Relaxed crystal structures

CoInF7 (P4/nmm), relaxed in r2SCAN+U+rVV10:
{"group": "P4/nmm", "origin": 2, "cell": {"a": 5.858, "c": 6.432}, "sites": [["Co", "2c", 0.25, 0.25, 0.3925], ["In", "2a", 0.75, 0.25, 0], ["F", "2c", 0.25, 0.25, 0.6623], ["F", "4d", 0, 0, 0], ["F", "8i", 0.25, 0.5492, 0.32]]}

CoInF7 (P21), relaxed in r2SCAN+U+rVV10:
{"group": "P2_1", "cell": {"a": 5.459, "b": 5.097, "c": 7.922, "beta": 107.25}, "sites": [["In", "2a", 0.8729, 0.25, 0.2948], ["Co", "2a", 0.3393, 0.7648, 0.2241], ["F", "2a", 0.3969, 0.7829, 0.4491], ["F", "2a", 0.2957, 0.7629, 0.9908], ["F", "2a", 0.0404, 0.9415, 0.184], ["F", "2a", 0.1652, 0.4653, 0.2058], ["F", "2a", 0.5003, 0.0708, 0.2298], ["F", "2a", 0.641, 0.5918, 0.2539], ["F", "2a", 1.0679, 0.457, 0.5148]]}

CoInF7 (Imm2), relaxed in r2SCAN+U+rVV10:
{"group": "Imm2", "cell": {"a": 7.741, "b": 7.338, "c": 10.461}, "sites": [["Co", "4d", 0, 0.2496, 0], ["In", "4c", 0.2494, 0, 0.2511], ["F", "2a", 0, 0, 0.9462], ["F", "2b", 0, 0.5, 0.0527], ["F", "2a", 0, 0, 0.3227], ["F", "2b", 0, 0.5, 0.68], ["F", "8e", 0.1762, 0.1992, 0.1215], ["F", "8e", 0.1775, 0.2993, 0.8794], ["F", "4d", 0, 0.0953, 0.6271]]}

CoInF7 (P1), relaxed in r2SCAN+U+rVV10:
{"group": "P1", "cell": {"a": 7.591, "b": 12.871, "c": 7.55, "alpha": 90, "beta": 89.95, "gamma": 90.01}, "sites": [["Co", "1a", 0, 0.5, 0], ["Co", "1a", 0.2441, 0.2586, 0.0003], ["Co", "1a", 0.2357, 0.7452, 0.002], ["In", "1a", 0.4811, -0.0006, 0.0002], ["In", "1a", 0.7449, 0.2529, 0.0008], ["In", "1a", 0.737, 0.7422, 0.0021], ["In", "1a", -0.0222, 0.4996, 0.5002], ["In", "1a", 0.2404, 0.2441, 0.502], ["In", "1a", 0.2377, 0.7553, 0.5003], ["Co", "1a", 0.4989, -0.0008, 0.5002], ["Co", "1a", 0.7392, 0.2428, 0.4999], ["Co", "1a", 0.7358, 0.7548, 0.5039], ["F", "1a", 0.0042, 0.2264, 0.9386], ["F", "1a", -0.0043, 0.7751, 0.0619], ["F", "1a", 0.4763, 0.7119, 0.9447], ["F", "1a", 0.4866, 0.2886, 0.0579], ["F", "1a", 0.1795, 0.4005, 0.0531], ["F", "1a", 0.8204, 0.4037, 0.0597], ["F", "1a", 0.1691, 0.601, 0.9482], ["F", "1a", 0.809, 0.5931, 0.9403], ["F", "1a", 0.6766, 0.8936, 0.0595], ["F", "1a", 0.2948, 0.8874, 0.0564], ["F", "1a", 0.6824, 0.1023, 0.9395], ["F", "1a", 0.3028, 0.1156, 0.9453], ["F", "1a", 0.9809, 0.2106, 0.5586], ["F", "1a", 0.9774, 0.7856, 0.4431], ["F", "1a", 0.4956, 0.7254, 0.5654], ["F", "1a", 0.4994, 0.2745, 0.4405], ["F", "1a", 0.1746, 0.3941, 0.4418], ["F", "1a", 0.796, 0.3855, 0.4447], ["F", "1a", 0.1777, 0.6037, 0.559], ["F", "1a", 0.793, 0.6119, 0.5567], ["F", "1a", 0.6744, 0.8994, 0.4518], ["F", "1a", 0.314, 0.9042, 0.4385], ["F", "1a", 0.6726, 0.1005, 0.5535], ["F", "1a", 0.314, 0.0936, 0.5585], ["F", "1a", -0.0132, 0.552, 0.2399], ["F", "1a", 0.492, 0.0514, 0.2606], ["F", "1a", 0.1965, 0.2152, 0.2312], ["F", "1a", 0.7882, 0.2078, 0.2648], ["F", "1a", 0.6869, 0.7154, 0.2721], ["F", "1a", 0.2833, 0.7095, 0.2363], ["F", "1a", -0.0086, 0.4477, 0.7608], ["F", "1a", 0.4866, 0.9472, 0.7398], ["F", "1a", 0.1872, 0.7852, 0.7697], ["F", "1a", 0.7836, 0.7886, 0.7385], ["F", "1a", 0.6942, 0.285, 0.7324], ["F", "1a", 0.2906, 0.2922, 0.7639], ["F", "1a", 0.0025, 0.019, 0.3224], ["F", "1a", 0.9863, 0.0252, 0.1379], ["F", "1a", 0.0553, 1.0164, 0.7932], ["F", "1a", 0.9679, 0.9696, 0.6507], ["F", "1a", 0.557, 0.5082, 0.208], ["F", "1a", 0.4586, 0.5259, 0.3619]]}

CoInF7 (Pnma), relaxed in r2SCAN+U+rVV10:
{"group": "Pnma", "cell": {"a": 7.634, "b": 6.59, "c": 9.199}, "sites": [["In", "4c", 0.3568, 0.25, 0.2367], ["Co", "4c", 0.1913, 0.25, 0.5546], ["F", "4c", 0.6004, 0.25, 0.3327], ["F", "8d", 0.2593, 0.0682, 0.422], ["F", "8d", 0.1168, 0.0617, 0.6829], ["F", "4c", 0.9726, 0.25, 0.4756], ["F", "4c", 0.3951, 0.25, 0.6301]]}

InGeF7 (Pnma), no spin, relaxed in r2SCAN+U+rVV10:
{"group": "Pnma", "cell": {"a": 7.643, "b": 6.662, "c": 9.358}, "sites": [["In", "4c", 0.3647, 0.25, 0.2361], ["Ge", "4c", 0.207, 0.25, 0.5537], ["F", "4c", 0.6075, 0.25, 0.3295], ["F", "8d", 0.2722, 0.0683, 0.4174], ["F", "8d", 0.1231, 0.0564, 0.6699], ["F", "4c", 0.9889, 0.25, 0.4706], ["F", "4c", 0.409, 0.25, 0.6342]]}

InGeF7 (P21), no spin, relaxed in r2SCAN+U+rVV10:
{"group": "P2_1", "cell": {"a": 5.468, "b": 5.219, "c": 7.798, "beta": 105.54}, "sites": [["In", "2a", 0.8566, 0.25, 0.3023], ["Ge", "2a", 0.3279, 0.7645, 0.2265], ["F", "2a", 0.3842, 0.7876, 0.4582], ["F", "2a", 0.289, 0.7636, 0.9906], ["F", "2a", 0.0422, 0.9563, 0.1859], ["F", "2a", 0.1422, 0.4753, 0.206], ["F", "2a", 0.5025, 0.061, 0.2274], ["F", "2a", 0.6203, 0.5842, 0.2504], ["F", "2a", 1.0697, 0.4434, 0.5185]]}

CoInF7 (C2221), relaxed in r2SCAN+U+rVV10:
{"group": "C222_1", "cell": {"a": 19.458, "b": 4.805, "c": 4.645}, "sites": [["In", "4a", 0.0791, 0, 0], ["Co", "4a", 0.1489, 0.5, 0.5], ["F", "4b", 0, 0.1553, 0.25], ["F", "8c", 0.1489, 0.1919, 0.2702], ["F", "8c", 0.0792, 0.6517, 0.2765], ["F", "8c", 0.2071, 0.6552, 0.2802]]}

CoInF7 (Cm), relaxed in r2SCAN+U+rVV10:
{"group": "Im", "cell": {"a": 7.589, "b": 33.382, "c": 7.56, "beta": 89.25}, "sites": [["Co", "4b", 0.2466, 0.0561, 0.007], ["Co", "4b", 0.75, 0.0554, 0.5], ["Co", "4b", 0.0112, 0.1522, -0.0004], ["Co", "4b", 0.2452, 0.247, 0.0015], ["In", "4b", 0.7466, 0.0585, 0.0007], ["In", "4b", 0.2522, 0.0582, 0.5066], ["In", "4b", 0.9856, 0.1545, 0.5019], ["In", "4b", 0.747, 0.2468, -0.0015], ["F", "2a", 0.3046, 0, 0.97], ["F", "2a", 0.6817, 0, 0.9477], ["F", "2a", 0.315, 0, 0.5636], ["F", "2a", 0.6956, 0, 0.5397], ["F", "4b", 0.0065, 0.0451, 0.9432], ["F", "4b", 0.4874, 0.0699, 0.064], ["F", "4b", 0.991, 0.046, 0.5637], ["F", "4b", 0.5112, 0.0673, 0.4383], ["F", "4b", 0.1805, 0.1117, 0.0535], ["F", "4b", 0.8236, 0.1169, 0.0555], ["F", "4b", 0.1941, 0.1161, 0.4448], ["F", "4b", 0.8028, 0.1107, 0.4502], ["F", "4b", 0.1827, 0.1908, 0.9501], ["F", "4b", 0.8266, 0.1899, 0.9363], ["F", "4b", 0.1798, 0.1955, 0.5593], ["F", "4b", 0.8004, 0.1979, 0.5567], ["F", "4b", 0.0047, 0.2589, 0.0614], ["F", "4b", 0.4869, 0.235, 0.9408], ["F", "4b", -0.0058, 0.1725, 0.239], ["F", "4b", 0.0048, 0.1328, 0.7593], ["F", "4b", 0.1987, 0.043, 0.2426], ["F", "4b", 0.8006, 0.0427, 0.2628], ["F", "4b", 0.698, 0.0703, 0.7344], ["F", "4b", 0.2993, 0.07, 0.7735], ["F", "4b", 0.698, 0.2372, 0.2705], ["F", "4b", 0.2917, 0.2337, 0.2357], ["F", "4b", 0.5097, 0.1611, 0.3304], ["F", "4b", 0.502, 0.1628, 0.1455], ["F", "4b", 0.5695, 0.1511, 0.797], ["F", "4b", 0.4482, 0.1446, 0.6618]]}

CoInF7 (C2/c), relaxed in r2SCAN+U+rVV10:
{"group": "C2/c", "cell": {"a": 12.901, "b": 6.001, "c": 7.521, "beta": 124.55}, "sites": [["Co", "4c", 0.25, 0.25, 0], ["In", "4a", 0, 0, 0], ["F", "4e", 0, 0.1357, 0.25], ["F", "8f", 0.1224, 0.2535, 0.0389], ["F", "8f", 0.1364, 0.237, 0.7105], ["F", "8f", 0.2482, 0.463, 0.4869]]}
